Relaxed structures from a DFT study of the aqueous cleavage of the Si-H bond of SiH(SiH3)2-H (a cluster model of silicon) by HF2⁻ with NH4⁺; 3 further explicit waters, its parts already together

They can include metastable forms and fragments. Learned potentials proposed many of the starting structures.

The reactants' complex (2 F, 19 H, 1 N, 3 O and 3 Si atoms, singlet), relaxed in B3LYP-D4 in a continuum of water:
28
pbc="F F F"
Si 1.823 -0.98 2.134
Si -0.402 -0.263 1.914
Si -1.85 -2.11 1.919
H -0.57 0.502 0.654
F -0.948 3.318 -0.457
F -1.205 1.8 -2.175
N 1.319 0.759 -1.795
O 0.347 -1.9 -1.575
O 1.575 2.622 0.392
O -2.106 -0.667 -1.679
H 2.768 0.166 2.186
H 1.976 -1.77 3.385
H 2.199 -1.849 0.988
H -0.743 0.635 3.052
H -3.261 -1.697 1.69
H -1.775 -2.811 3.229
H -1.46 -3.071 0.854
H -1.092 2.624 -1.248
H 1.156 -0.249 -1.583
H 2.033 0.853 -2.523
H 0.414 1.164 -2.119
H 1.605 1.292 -0.949
H 0.41 -2.467 -0.792
H -0.582 -1.558 -1.579
H 0.685 2.967 0.159
H 2.181 3.358 0.219
H -2.659 -0.933 -2.428
H -1.837 0.264 -1.874

The products' complex (2 F, 19 H, 1 N, 3 O and 3 Si atoms, singlet), relaxed in B3LYP-D4 in a continuum of water:
28
pbc="F F F"
Si -1.925 -0.31 0.161
Si -0.538 -1.595 1.554
Si 0.939 -3.141 0.586
H -1.745 -3.277 -1.552
F -1.734 -2.72 2.101
F 0.863 -0.281 0.963
N 1.597 0.363 -1.562
O -0.191 3.841 0.188
O -0.002 2.563 -2.208
O 0.841 2.137 2.049
H -1.978 1.107 0.618
H -1.391 -0.294 -1.229
H -3.329 -0.805 0.089
H -0.234 -1.08 2.912
H 1.176 -2.805 -0.846
H 0.457 -4.55 0.637
H 2.267 -3.104 1.262
H 1.754 2.353 2.294
H 1.005 1.187 -1.841
H -2.134 -3.608 -0.987
H 2.59 0.611 -1.627
H 1.362 0.084 -0.581
H 0.174 3.232 0.88
H -1.106 4.01 0.459
H -0.128 3.036 -1.344
H -0.884 2.245 -2.451
H 0.883 1.225 1.669
H 1.411 -0.423 -2.193

An intermediate (2 F, 19 H, 1 N, 3 O and 3 Si atoms, singlet), relaxed in B3LYP-D4 in a continuum of water:
28
pbc="F F F"
Si -1.524 1.16 2.459
Si -1.911 -0.196 0.457
Si -2.019 1.694 -0.928
H -0.636 -0.935 0.663
F -2.146 -1.344 -1.1
F 1.398 -3.068 -1.152
N 2.099 -1.713 1.085
O 1.365 0.675 -2.169
O 0.037 -1.609 -2.389
O 1.842 1.083 0.524
H -0.186 1.855 2.432
H -1.48 0.385 3.745
H -2.484 2.279 2.742
H -3.181 -0.791 0.958
H -0.913 2.642 -0.611
H -1.98 1.451 -2.398
H -3.289 2.424 -0.641
H 0.719 -2.361 -1.768
H 1.455 -1.96 1.844
H 1.843 -2.254 0.221
H 3.055 -1.948 1.372
H 2.03 -0.688 0.9
H 1.493 0.903 -1.218
H 0.981 1.464 -2.579
H -0.844 -1.513 -1.907
H 0.486 -0.713 -2.337
H 2.639 1.608 0.704
H 1.151 1.472 1.089
